Relaxed structures from a DFT study of interstitial C at the (101)[010] symmetric tilt grain boundary in θ-CuAl2

They can include metastable forms and reference structures, such as a clean host or a free molecule. Learned potentials proposed many of the starting structures, and made any amorphous part.

A periodic cell (Al112CCu56), relaxed in r2SCAN with the first 28 atoms held:
169
Lattice="9.0021 -3.8423 0 6.0014 7.6847 0 0 0 26.5595" pbc="T T T"
Cu 6.043 -1.487 0
Al 4.078 0.1 0
Al 10.079 0.101 0
Al 1.006 0.968 0
Al 7.007 0.969 0
Cu 3.042 2.355 0
Cu 9.043 2.356 0
Al 7.079 3.943 0
Al 13.08 3.943 0
Al 4.006 4.811 0
Al 10.007 4.811 0
Cu 6.042 6.198 0
Al 8.067 -1.391 1.569
Al 5.066 2.451 1.569
Al 11.068 2.452 1.569
Al 8.067 6.294 1.569
Cu 8.968 -3.787 1.955
Cu 5.968 0.055 1.955
Cu 11.969 0.055 1.955
Cu 8.968 3.897 1.955
Cu 8.968 -3.787 24.604
Cu 5.968 0.055 24.604
Cu 11.969 0.055 24.604
Cu 8.968 3.897 24.604
Al 8.067 -1.391 24.991
Al 5.066 2.451 24.991
Al 11.068 2.452 24.991
Al 8.067 6.294 24.991
Al 2.099 1.59 2.366
Al 8.1 1.592 2.367
Al 5.098 5.432 2.367
Al 11.103 5.43 2.367
Al 3.967 0.082 3.502
Al 9.966 0.084 3.504
Al 6.965 3.925 3.5
Al 12.969 3.92 3.501
Cu 9.002 -2.252 3.809
Cu 6.003 1.59 3.813
Cu 12.001 1.588 3.813
Cu 9.001 5.432 3.809
Al 6.958 -0.757 4.175
Al 3.958 3.085 4.174
Al 9.956 3.084 4.174
Al 6.956 6.926 4.175
Al 2.048 1.59 5.362
Al 8.051 1.588 5.367
Al 5.048 5.436 5.363
Al 11.051 5.43 5.356
Cu 3.005 -0.758 5.693
Cu 9.006 -0.761 5.698
Cu 6.005 3.086 5.697
Cu 12.001 3.081 5.698
Al 8.046 -3.1 6.033
Al 5.059 0.74 6.041
Al 11.053 0.739 6.04
Al 8.053 4.584 6.035
Al 6.966 -0.754 7.237
Al 3.965 3.088 7.233
Al 9.958 3.082 7.237
Al 6.962 6.935 7.222
Cu 3.018 0.748 7.565
Cu 9.013 0.743 7.574
Cu 6.002 4.591 7.566
Cu 12.009 4.586 7.565
Al 3.972 -1.6 7.892
Al 9.975 -1.605 7.912
Al 6.969 2.246 7.907
Al 12.955 2.24 7.91
Al 8.054 -3.097 9.098
Al 5.061 0.739 9.106
Al 11.054 0.722 9.103
Al 8.052 4.597 9.077
Cu 6.005 6.084 9.438
Cu 6.013 -1.604 9.451
Cu 3.035 2.235 9.459
Cu 8.994 2.234 9.467
Al 2.048 -0.103 9.744
Al 8.067 -0.129 9.774
Al 5.032 3.764 9.771
Al 11.045 3.756 9.765
Al 9.98 -1.664 10.914
Al 3.91 -1.594 10.891
Al 12.918 2.25 10.915
Al 6.881 2.271 10.924
Cu 6.033 -0.068 11.321
Cu 9.012 3.817 11.292
Cu 6.063 7.59 11.301
Cu 3.031 3.757 11.353
Al 10.092 1.558 11.611
Al 6.965 -2.468 11.685
Al 3.896 1.376 11.721
Al 6.944 5.184 11.682
Cu 8.986 -2.439 13.283
Al 4.916 -0.933 13.283
Al 10.564 -0.55 13.28
Al 7.703 -0.282 13.291
Al 1.953 -0.151 13.298
C 9.2 0.953 13.284
Cu 5.913 1.507 13.283
Cu 12.095 1.547 13.283
Al 8.158 2.667 13.283
Al 14.141 2.804 13.281
Al 4.899 3.717 13.291
Al 11.019 3.818 13.297
Cu 8.958 5.255 13.285
Al 3.898 1.372 14.849
Al 6.963 -2.475 14.885
Al 6.941 5.179 14.886
Al 10.088 1.551 14.959
Cu 6.032 -0.069 15.248
Cu 3.029 3.757 15.212
Cu 9.01 3.815 15.278
Cu 6.059 7.59 15.266
Al 9.978 -1.663 15.647
Al 6.882 2.271 15.644
Al 12.919 2.254 15.642
Al 3.911 -1.592 15.675
Al 2.049 -0.103 16.814
Al 8.069 -0.134 16.787
Al 5.031 3.764 16.79
Al 11.043 3.761 16.797
Cu 6.013 -1.603 17.117
Cu 3.035 2.236 17.105
Cu 8.994 2.234 17.1
Cu 6.003 6.084 17.125
Al 8.051 -3.098 17.468
Al 5.058 0.738 17.46
Al 11.05 0.719 17.463
Al 8.049 4.598 17.49
Al 3.975 -1.599 18.671
Al 9.976 -1.606 18.655
Al 6.968 2.244 18.659
Al 12.96 2.241 18.656
Cu 3.015 0.746 18.996
Cu 9.011 0.742 18.988
Cu 6.001 4.59 18.997
Cu 12.008 4.584 18.998
Al 6.97 -0.754 19.326
Al 3.971 3.081 19.331
Al 9.957 3.085 19.329
Al 6.968 6.93 19.337
Al 8.045 -3.099 20.529
Al 5.058 0.74 20.519
Al 11.051 0.739 20.522
Al 8.052 4.585 20.525
Cu 3.007 -0.756 20.869
Cu 9.008 -0.76 20.865
Cu 6.006 3.085 20.867
Cu 12.002 3.081 20.867
Al 2.05 1.591 21.2
Al 8.048 1.583 21.194
Al 5.047 5.435 21.2
Al 11.049 5.429 21.204
Al 6.962 -0.757 22.385
Al 3.964 3.084 22.392
Al 9.959 3.084 22.387
Al 6.961 6.928 22.386
Cu 6.003 1.588 22.748
Cu 12.002 1.586 22.747
Cu 9.002 -2.254 22.751
Cu 9.001 5.433 22.752
Al 3.969 0.084 23.059
Al 9.966 0.08 23.061
Al 6.965 3.925 23.063
Al 12.967 3.922 23.064
Al 2.101 1.587 24.196
Al 8.101 1.587 24.195
Al 5.101 5.428 24.195
Al 11.104 5.427 24.197

A periodic cell (Al112CCu56), relaxed in r2SCAN with the first 28 atoms held:
169
Lattice="9.0021 -3.8423 0 6.0014 7.6847 0 0 0 26.5595" pbc="T T T"
Cu 6.043 -1.487 0
Al 4.078 0.1 0
Al 10.079 0.101 0
Al 1.006 0.968 0
Al 7.007 0.969 0
Cu 3.042 2.355 0
Cu 9.043 2.356 0
Al 7.079 3.943 0
Al 13.08 3.943 0
Al 4.006 4.811 0
Al 10.007 4.811 0
Cu 6.042 6.198 0
Al 8.067 -1.391 1.569
Al 5.066 2.451 1.569
Al 11.068 2.452 1.569
Al 8.067 6.294 1.569
Cu 8.968 -3.787 1.955
Cu 5.968 0.055 1.955
Cu 11.969 0.055 1.955
Cu 8.968 3.897 1.955
Cu 8.968 -3.787 24.604
Cu 5.968 0.055 24.604
Cu 11.969 0.055 24.604
Cu 8.968 3.897 24.604
Al 8.067 -1.391 24.991
Al 5.066 2.451 24.991
Al 11.068 2.452 24.991
Al 8.067 6.294 24.991
Al 2.102 1.587 2.371
Al 8.114 1.58 2.363
Al 5.107 5.426 2.365
Al 11.114 5.425 2.367
Al 3.973 0.079 3.501
Al 9.971 0.082 3.528
Al 6.975 3.917 3.494
Al 12.977 3.919 3.512
Cu 9.01 -2.253 3.825
Cu 6.017 1.583 3.806
Cu 12.012 1.584 3.816
Cu 9.013 5.422 3.81
Al 6.976 -0.756 4.185
Al 3.97 3.077 4.174
Al 9.971 3.078 4.176
Al 6.971 6.925 4.169
Al 5.063 5.42 5.349
Al 2.069 1.581 5.367
Al 8.075 1.567 5.386
Al 11.073 5.423 5.367
Cu 3.019 -0.779 5.692
Cu 9.022 -0.767 5.737
Cu 6.031 3.063 5.685
Cu 12.014 3.076 5.707
Al 8.055 -3.1 6.043
Al 5.074 0.718 6.02
Al 8.092 4.552 6.035
Al 11.064 0.732 6.058
Al 3.988 3.061 7.199
Al 6.979 6.92 7.2
Al 6.978 -0.747 7.274
Al 9.982 3.057 7.261
Cu 6.047 4.569 7.534
Cu 3.043 0.72 7.562
Cu 9.027 0.704 7.649
Cu 12.038 4.586 7.588
Al 4.005 -1.628 7.909
Al 10.005 -1.628 7.919
Al 6.995 2.22 7.906
Al 13.01 2.233 7.881
Al 8.081 -3.138 9.103
Al 5.074 0.726 9.095
Al 11.133 0.756 9.096
Al 8.09 4.538 9.098
Cu 3.064 2.237 9.437
Cu 6.057 6.042 9.415
Cu 6.084 -1.606 9.496
Cu 9.04 2.193 9.51
Al 2.133 -0.234 9.701
Al 5.114 3.716 9.689
Al 11.051 3.733 9.762
Al 8.121 -0.138 10.024
Al 10.087 -1.879 10.795
Al 3.947 -1.658 10.94
Al 6.913 2.228 10.925
Al 12.954 2.222 10.854
Cu 5.954 -0.062 11.324
Cu 3.227 3.776 11.307
Cu 6.067 7.514 11.298
Cu 9.046 3.746 11.354
Al 6.772 -2.673 11.694
Al 3.876 1.363 11.748
Al 9.991 1.401 11.734
Al 6.932 5.151 11.701
C 9.171 -0.499 11.869
Cu 8.869 -2.373 13.182
Al 10.887 -0.862 13.167
Al 4.988 -0.981 13.302
Al 1.894 -0.088 13.304
Cu 5.936 1.47 13.28
Cu 11.967 1.48 13.264
Al 14.041 2.795 13.26
Al 7.986 2.871 13.322
Cu 8.946 5.324 13.292
Al 7.911 -0.039 13.411
Al 4.928 3.722 13.389
Al 10.881 3.715 13.428
Al 6.922 -2.45 14.857
Al 3.899 1.365 14.852
Al 9.897 1.404 14.882
Al 6.925 5.245 14.869
Cu 2.989 3.768 15.206
Cu 6.007 7.646 15.21
Cu 6.012 -0.055 15.262
Cu 8.99 3.813 15.28
Al 9.89 -1.583 15.578
Al 12.871 2.27 15.61
Al 3.893 -1.583 15.663
Al 6.864 2.262 15.683
Al 2.002 -0.074 16.766
Al 8.028 -0.092 16.791
Al 4.99 3.784 16.779
Al 11.014 3.764 16.782
Cu 5.99 -1.59 17.103
Cu 2.972 2.253 17.079
Cu 8.975 2.253 17.11
Cu 5.97 6.102 17.091
Al 8.029 -3.077 17.438
Al 11.016 0.75 17.441
Al 5.016 0.758 17.467
Al 8.021 4.618 17.48
Al 9.938 -1.588 18.644
Al 12.933 2.25 18.638
Al 3.945 -1.589 18.657
Al 6.938 2.248 18.659
Cu 2.977 0.757 18.973
Cu 8.984 0.752 18.99
Cu 5.974 4.601 18.982
Cu 11.989 4.595 18.981
Al 6.943 -0.746 19.328
Al 3.934 3.095 19.315
Al 9.94 3.096 19.329
Al 6.937 6.943 19.318
Al 8.029 -3.091 20.52
Al 5.028 0.746 20.512
Al 11.031 0.75 20.516
Al 8.025 4.595 20.516
Cu 8.989 -0.753 20.864
Cu 2.98 -0.748 20.86
Cu 5.983 3.092 20.86
Cu 11.986 3.09 20.858
Al 2.029 1.595 21.186
Al 8.03 1.593 21.194
Al 5.029 5.439 21.189
Al 11.031 5.44 21.191
Al 6.948 -0.757 22.384
Al 3.948 3.083 22.386
Al 9.95 3.088 22.385
Al 6.945 6.928 22.383
Cu 8.991 -2.25 22.749
Cu 5.989 1.59 22.744
Cu 11.992 1.589 22.745
Cu 8.991 5.436 22.748
Al 3.961 0.083 23.055
Al 9.959 0.085 23.058
Al 6.959 3.924 23.057
Al 12.961 3.922 23.055
Al 2.093 1.59 24.193
Al 8.09 1.591 24.192
Al 5.094 5.43 24.19
Al 11.098 5.43 24.194

A periodic cell (Al112CCu56), relaxed in r2SCAN with the first 28 atoms held:
169
Lattice="9.0021 -3.8423 0 6.0014 7.6847 0 0 0 26.5595" pbc="T T T"
Cu 6.043 -1.487 0
Al 4.078 0.1 0
Al 10.079 0.101 0
Al 1.006 0.968 0
Al 7.007 0.969 0
Cu 3.042 2.355 0
Cu 9.043 2.356 0
Al 7.079 3.943 0
Al 13.08 3.943 0
Al 4.006 4.811 0
Al 10.007 4.811 0
Cu 6.042 6.198 0
Al 8.067 -1.391 1.569
Al 5.066 2.451 1.569
Al 11.068 2.452 1.569
Al 8.067 6.294 1.569
Cu 8.968 -3.787 1.955
Cu 5.968 0.055 1.955
Cu 11.969 0.055 1.955
Cu 8.968 3.897 1.955
Cu 8.968 -3.787 24.604
Cu 5.968 0.055 24.604
Cu 11.969 0.055 24.604
Cu 8.968 3.897 24.604
Al 8.067 -1.391 24.991
Al 5.066 2.451 24.991
Al 11.068 2.452 24.991
Al 8.067 6.294 24.991
Al 2.097 1.591 2.364
Al 8.1 1.59 2.364
Al 5.097 5.431 2.364
Al 11.104 5.43 2.364
Al 3.965 0.08 3.492
Al 9.966 0.084 3.5
Al 6.965 3.924 3.497
Al 12.968 3.92 3.501
Cu 8.998 -2.253 3.81
Cu 6.004 1.592 3.806
Cu 12.002 1.588 3.813
Cu 9 5.429 3.803
Al 6.957 -0.754 4.172
Al 3.961 3.087 4.173
Al 9.96 3.085 4.17
Al 6.954 6.926 4.169
Al 2.049 1.59 5.348
Al 8.052 1.595 5.364
Al 5.047 5.435 5.363
Al 11.046 5.428 5.357
Cu 3.002 -0.766 5.681
Cu 9.002 -0.755 5.692
Cu 6.009 3.087 5.692
Cu 12.001 3.082 5.696
Al 8.043 -3.098 6.034
Al 5.054 0.742 6.018
Al 11.047 0.743 6.039
Al 8.055 4.581 6.036
Al 6.954 -0.752 7.224
Al 3.972 3.097 7.203
Al 9.955 3.08 7.245
Al 6.965 6.938 7.218
Cu 3.018 0.738 7.539
Cu 9.007 0.753 7.571
Cu 6.011 4.601 7.564
Cu 11.998 4.586 7.562
Al 3.942 -1.62 7.895
Al 9.985 -1.591 7.879
Al 6.975 2.253 7.907
Al 12.964 2.251 7.911
Al 8.045 -3.069 9.085
Al 5.053 0.738 9.059
Al 11.042 0.752 9.115
Al 8.037 4.581 9.116
Cu 5.986 -1.604 9.444
Cu 3.05 2.264 9.396
Cu 6.01 6.128 9.446
Cu 9.008 2.229 9.498
Al 2.055 -0.08 9.738
Al 8.019 -0.116 9.749
Al 5.087 3.763 9.748
Al 11.033 3.744 9.779
Al 9.99 -1.57 10.796
Al 3.892 -1.628 10.893
Al 6.912 2.213 10.903
Al 12.939 2.28 10.905
Cu 9.041 -3.79 11.32
Cu 5.955 -0.062 11.303
Cu 3.103 3.819 11.284
Cu 9.008 3.749 11.37
Al 3.892 1.457 11.633
Al 6.969 5.395 11.649
Al 6.807 -2.478 11.709
Al 9.914 1.299 11.731
Cu 8.916 -2.173 13.284
Al 11.051 -0.869 13.281
Al 4.707 -0.712 13.283
Al 7.441 -0.164 13.29
Al 1.853 0.014 13.298
C 9.32 0.133 13.278
Cu 5.816 1.584 13.283
Cu 12.038 1.565 13.282
Al 13.957 3.062 13.282
Al 7.6 3.241 13.281
Al 10.857 3.734 13.279
Al 4.874 3.829 13.303
Cu 8.922 5.385 13.286
Al 9.912 1.295 14.83
Al 6.819 -2.473 14.867
Al 3.885 1.449 14.932
Al 6.961 5.383 14.919
Cu 9.035 -3.794 15.25
Cu 9.01 3.748 15.197
Cu 5.952 -0.059 15.268
Cu 3.096 3.818 15.284
Al 3.894 -1.627 15.672
Al 6.914 2.216 15.661
Al 12.938 2.282 15.652
Al 9.984 -1.573 15.766
Al 2.054 -0.08 16.822
Al 8.021 -0.121 16.81
Al 5.085 3.764 16.811
Al 11.031 3.751 16.788
Cu 5.985 -1.603 17.123
Cu 9.01 2.228 17.067
Cu 6.009 6.128 17.118
Cu 3.047 2.263 17.168
Al 8.035 4.582 17.449
Al 8.04 -3.067 17.484
Al 5.05 0.739 17.508
Al 11.042 0.751 17.453
Al 3.945 -1.62 18.67
Al 9.981 -1.594 18.686
Al 6.977 2.25 18.657
Al 12.969 2.253 18.656
Cu 3.016 0.736 19.022
Cu 9.007 0.752 18.99
Cu 6.009 4.599 18.998
Cu 11.996 4.585 19.003
Al 6.96 -0.752 19.338
Al 9.956 3.083 19.322
Al 6.968 6.936 19.344
Al 3.977 3.092 19.359
Al 8.041 -3.096 20.526
Al 5.056 0.737 20.54
Al 11.046 0.743 20.521
Al 8.053 4.583 20.524
Cu 3.003 -0.765 20.883
Cu 9.005 -0.756 20.871
Cu 6.011 3.085 20.872
Cu 12.001 3.08 20.87
Al 2.047 1.586 21.213
Al 8.05 1.589 21.197
Al 5.047 5.434 21.198
Al 11.045 5.426 21.207
Al 6.96 -0.756 22.388
Al 3.964 3.081 22.391
Al 9.962 3.082 22.393
Al 6.958 6.925 22.39
Cu 12.004 1.584 22.748
Cu 8.998 -2.253 22.753
Cu 6.004 1.59 22.755
Cu 9.001 5.428 22.758
Al 3.968 0.08 23.068
Al 9.966 0.081 23.063
Al 6.963 3.927 23.066
Al 12.967 3.921 23.063
Al 2.101 1.586 24.199
Al 8.103 1.586 24.197
Al 5.1 5.428 24.196
Al 11.105 5.427 24.199

A periodic cell (Al112CCu56), relaxed in r2SCAN with the first 28 atoms held:
169
Lattice="9.0021 -3.8423 0 6.0014 7.6847 0 0 0 26.5595" pbc="T T T"
Cu 6.043 -1.487 0
Al 4.078 0.1 0
Al 10.079 0.101 0
Al 1.006 0.968 0
Al 7.007 0.969 0
Cu 3.042 2.355 0
Cu 9.043 2.356 0
Al 7.079 3.943 0
Al 13.08 3.943 0
Al 4.006 4.811 0
Al 10.007 4.811 0
Cu 6.042 6.198 0
Al 8.067 -1.391 1.569
Al 5.066 2.451 1.569
Al 11.068 2.452 1.569
Al 8.067 6.294 1.569
Cu 8.968 -3.787 1.955
Cu 5.968 0.055 1.955
Cu 11.969 0.055 1.955
Cu 8.968 3.897 1.955
Cu 8.968 -3.787 24.604
Cu 5.968 0.055 24.604
Cu 11.969 0.055 24.604
Cu 8.968 3.897 24.604
Al 8.067 -1.391 24.991
Al 5.066 2.451 24.991
Al 11.068 2.452 24.991
Al 8.067 6.294 24.991
Al 2.098 1.588 2.366
Al 8.104 1.585 2.365
Al 5.104 5.426 2.364
Al 11.107 5.426 2.367
Al 3.963 0.08 3.499
Al 9.965 0.079 3.516
Al 6.968 3.918 3.498
Al 12.969 3.914 3.501
Cu 9.002 -2.259 3.815
Cu 6.003 1.588 3.808
Cu 12.005 1.581 3.811
Cu 9.003 5.424 3.809
Al 6.962 -0.758 4.176
Al 3.958 3.077 4.175
Al 9.959 3.075 4.17
Al 6.961 6.923 4.168
Al 2.055 1.583 5.364
Al 8.057 1.574 5.37
Al 5.053 5.424 5.356
Al 11.053 5.419 5.355
Cu 3.003 -0.776 5.694
Cu 9.005 -0.773 5.711
Cu 6.013 3.075 5.693
Cu 12.001 3.068 5.695
Al 8.047 -3.11 6.032
Al 5.046 0.737 6.023
Al 11.051 0.723 6.043
Al 8.071 4.559 6.039
Al 6.948 -0.762 7.213
Al 3.97 3.072 7.215
Al 9.968 3.058 7.246
Al 6.967 6.92 7.224
Cu 3.015 0.724 7.565
Cu 9.017 0.713 7.601
Cu 6.025 4.577 7.558
Cu 12.016 4.577 7.559
Al 3.976 -1.626 7.904
Al 9.97 -1.634 7.91
Al 6.987 2.239 7.901
Al 12.983 2.23 7.897
Al 8.055 -3.153 9.092
Al 5.073 0.741 9.056
Al 11.09 0.759 9.105
Al 8.076 4.547 9.114
Cu 3.033 2.235 9.435
Cu 6.047 6.055 9.443
Cu 6.034 -1.618 9.452
Cu 9.026 2.208 9.487
Al 2.105 -0.175 9.743
Al 11.072 3.721 9.748
Al 5.054 3.751 9.736
Al 8.008 -0.087 9.779
Al 10.086 -1.75 10.904
Al 3.951 -1.656 10.925
Al 12.948 2.23 10.885
Al 6.9 2.294 10.925
Cu 5.951 -0.017 11.287
Cu 3.092 3.775 11.312
Cu 6.088 7.559 11.316
Cu 9.105 3.716 11.352
Al 7.226 -2.19 11.621
C 8.682 -0.559 11.706
Al 9.844 1.196 11.733
Al 3.963 1.384 11.686
Al 6.975 5.193 11.723
Cu 11.952 1.46 13.247
Cu 9.07 -2.343 13.297
Al 5.144 -1.084 13.277
Al 1.975 -0.128 13.299
Cu 5.983 1.47 13.282
Al 2.212 2.762 13.309
Al 8.039 2.856 13.313
Al 13.968 2.925 13.261
Al 4.979 3.749 13.324
Cu 9.027 5.304 13.274
Al 10.958 3.714 13.515
Al 7.991 -0.024 13.556
Al 6.956 5.256 14.847
Al 6.979 -2.458 14.876
Al 3.989 1.362 14.897
Al 9.968 1.397 14.887
Cu 6.046 7.626 15.238
Cu 6.039 -0.058 15.26
Cu 3.081 3.802 15.267
Cu 9.012 3.804 15.284
Al 3.925 -1.579 15.632
Al 9.914 -1.553 15.626
Al 12.918 2.273 15.637
Al 6.906 2.261 15.671
Al 2.046 -0.075 16.779
Al 8.041 -0.079 16.809
Al 5.05 3.771 16.806
Al 11.041 3.762 16.781
Cu 6.012 -1.593 17.105
Cu 3.01 2.252 17.105
Cu 9.008 2.251 17.117
Cu 6.014 6.103 17.109
Al 8.057 -3.079 17.458
Al 5.052 0.752 17.489
Al 11.047 0.752 17.464
Al 8.049 4.611 17.479
Al 3.967 -1.59 18.66
Al 9.967 -1.587 18.657
Al 6.967 2.252 18.664
Al 12.966 2.256 18.655
Cu 3.005 0.755 18.989
Cu 9.005 0.755 19.001
Cu 6.003 4.602 18.991
Cu 12.009 4.596 18.985
Al 6.962 -0.749 19.335
Al 3.962 3.095 19.334
Al 9.962 3.099 19.331
Al 6.963 6.945 19.33
Al 8.046 -3.095 20.524
Al 5.049 0.742 20.524
Al 11.05 0.749 20.523
Al 8.048 4.593 20.523
Cu 2.997 -0.752 20.867
Cu 9.006 -0.755 20.869
Cu 6.004 3.092 20.867
Cu 12.001 3.092 20.864
Al 2.044 1.592 21.198
Al 8.045 1.592 21.202
Al 5.043 5.437 21.199
Al 11.045 5.439 21.195
Al 6.958 -0.755 22.386
Al 3.961 3.086 22.388
Al 9.961 3.091 22.388
Al 6.956 6.929 22.385
Cu 6 1.591 22.75
Cu 12 1.591 22.75
Cu 8.999 -2.249 22.752
Cu 9.001 5.437 22.754
Al 3.966 0.085 23.059
Al 9.965 0.086 23.063
Al 6.964 3.928 23.062
Al 12.967 3.924 23.059
Al 2.098 1.589 24.197
Al 8.097 1.59 24.196
Al 5.098 5.429 24.194
Al 11.103 5.43 24.196

A periodic cell (Al112CCu56), relaxed in r2SCAN with the first 28 atoms held:
169
Lattice="9.0021 -3.8423 0 6.0014 7.6847 0 0 0 26.5595" pbc="T T T"
Cu 6.043 -1.487 0
Al 4.078 0.1 0
Al 10.079 0.101 0
Al 1.006 0.968 0
Al 7.007 0.969 0
Cu 3.042 2.355 0
Cu 9.043 2.356 0
Al 7.079 3.943 0
Al 13.08 3.943 0
Al 4.006 4.811 0
Al 10.007 4.811 0
Cu 6.042 6.198 0
Al 8.067 -1.391 1.569
Al 5.066 2.451 1.569
Al 11.068 2.452 1.569
Al 8.067 6.294 1.569
Cu 8.968 -3.787 1.955
Cu 5.968 0.055 1.955
Cu 11.969 0.055 1.955
Cu 8.968 3.897 1.955
Cu 8.968 -3.787 24.604
Cu 5.968 0.055 24.604
Cu 11.969 0.055 24.604
Cu 8.968 3.897 24.604
Al 8.067 -1.391 24.991
Al 5.066 2.451 24.991
Al 11.068 2.452 24.991
Al 8.067 6.294 24.991
Al 2.097 1.59 2.363
Al 8.099 1.59 2.366
Al 5.102 5.429 2.363
Al 11.103 5.429 2.367
Al 3.96 0.086 3.499
Al 9.966 0.081 3.507
Al 6.965 3.925 3.499
Al 12.969 3.918 3.495
Cu 9.002 -2.256 3.809
Cu 5.997 1.594 3.81
Cu 12.004 1.586 3.807
Cu 8.999 5.433 3.808
Al 6.959 -0.756 4.169
Al 3.954 3.082 4.177
Al 9.957 3.081 4.166
Al 6.96 6.929 4.17
Al 11.044 5.425 5.349
Al 2.05 1.59 5.365
Al 8.049 1.586 5.357
Al 5.052 5.431 5.36
Cu 2.998 -0.759 5.698
Cu 9.004 -0.767 5.697
Cu 6.004 3.087 5.697
Cu 12.005 3.074 5.686
Al 8.054 -3.109 6.026
Al 11.058 0.728 6.032
Al 5.035 0.756 6.03
Al 8.052 4.583 6.035
Al 6.933 -0.764 7.17
Al 3.962 3.08 7.238
Al 9.968 3.087 7.212
Al 6.97 6.929 7.247
Cu 12.014 4.585 7.544
Cu 3.009 0.739 7.58
Cu 9.028 0.744 7.559
Cu 6.011 4.587 7.573
Al 3.973 -1.607 7.901
Al 9.96 -1.621 7.908
Al 12.974 2.243 7.902
Al 6.974 2.253 7.897
Al 8.046 -3.138 9.091
Al 5.072 0.747 9.082
Al 11.076 0.773 9.097
Al 8.066 4.587 9.101
Cu 6.017 -1.614 9.439
Cu 9.021 2.268 9.433
Cu 3.005 2.232 9.467
Cu 6.029 6.078 9.462
Al 7.962 -0.028 9.624
Al 11.071 3.735 9.736
Al 2.094 -0.139 9.783
Al 5.007 3.783 9.76
Al 9.973 -1.663 10.934
Al 3.968 -1.638 10.926
Al 12.921 2.246 10.913
Al 6.886 2.355 10.925
Cu 6.082 -0.009 11.313
Cu 9.093 3.725 11.334
Cu 3.019 3.777 11.322
Cu 6.083 7.587 11.336
C 8.471 -0.392 11.537
Al 7.256 -2.201 11.637
Al 9.803 1.221 11.692
Al 4.018 1.39 11.689
Al 6.987 5.21 11.72
Al 5.158 -1.093 13.273
Al 2.021 -0.155 13.296
Cu 6.004 1.48 13.307
Cu 11.951 1.457 13.256
Al 2.182 2.734 13.315
Al 8.064 2.845 13.312
Al 14.031 2.84 13.285
Al 4.962 3.738 13.301
Cu 9.046 5.284 13.273
Cu 9.088 -2.44 13.372
Al 8.022 -0.085 13.515
Al 10.978 3.706 13.534
Al 6.996 -2.475 14.868
Al 4.003 1.367 14.893
Al 9.965 1.365 14.876
Al 6.976 5.224 14.866
Cu 6.054 -0.067 15.255
Cu 3.081 3.779 15.265
Cu 9.03 3.786 15.289
Cu 6.048 7.575 15.285
Al 3.934 -1.59 15.625
Al 9.918 -1.589 15.649
Al 12.915 2.247 15.652
Al 6.92 2.251 15.671
Al 2.061 -0.103 16.799
Al 8.052 -0.097 16.808
Al 5.053 3.745 16.811
Al 11.049 3.752 16.787
Cu 6.019 -1.603 17.101
Cu 3.018 2.232 17.112
Cu 9.018 2.231 17.115
Cu 6.02 6.075 17.131
Al 8.059 -3.099 17.476
Al 5.061 0.741 17.489
Al 11.055 0.733 17.463
Al 8.06 4.586 17.489
Al 3.972 -1.599 18.661
Al 9.973 -1.603 18.661
Al 6.975 2.238 18.667
Al 12.966 2.239 18.667
Cu 3.012 0.741 18.998
Cu 9.014 0.742 19.001
Cu 6.007 4.584 18.999
Cu 12.01 4.587 18.986
Al 6.968 -0.759 19.333
Al 3.967 3.079 19.34
Al 9.964 3.089 19.331
Al 6.967 6.929 19.346
Al 8.048 -3.103 20.525
Al 5.057 0.731 20.527
Al 11.056 0.74 20.525
Al 8.053 4.581 20.53
Cu 3.003 -0.762 20.872
Cu 9.011 -0.763 20.87
Cu 6.008 3.081 20.871
Cu 12.003 3.085 20.867
Al 2.05 1.585 21.203
Al 8.051 1.584 21.202
Al 5.046 5.427 21.204
Al 11.05 5.432 21.197
Al 6.961 -0.759 22.387
Al 3.963 3.082 22.391
Al 9.961 3.085 22.389
Al 6.959 6.924 22.387
Cu 9.001 -2.254 22.752
Cu 6.003 1.585 22.751
Cu 12.001 1.587 22.751
Cu 9.004 5.432 22.757
Al 3.966 0.082 23.062
Al 9.965 0.081 23.065
Al 6.964 3.924 23.065
Al 12.966 3.922 23.062
Al 2.1 1.587 24.199
Al 8.1 1.587 24.197
Al 5.1 5.426 24.196
Al 11.105 5.428 24.198
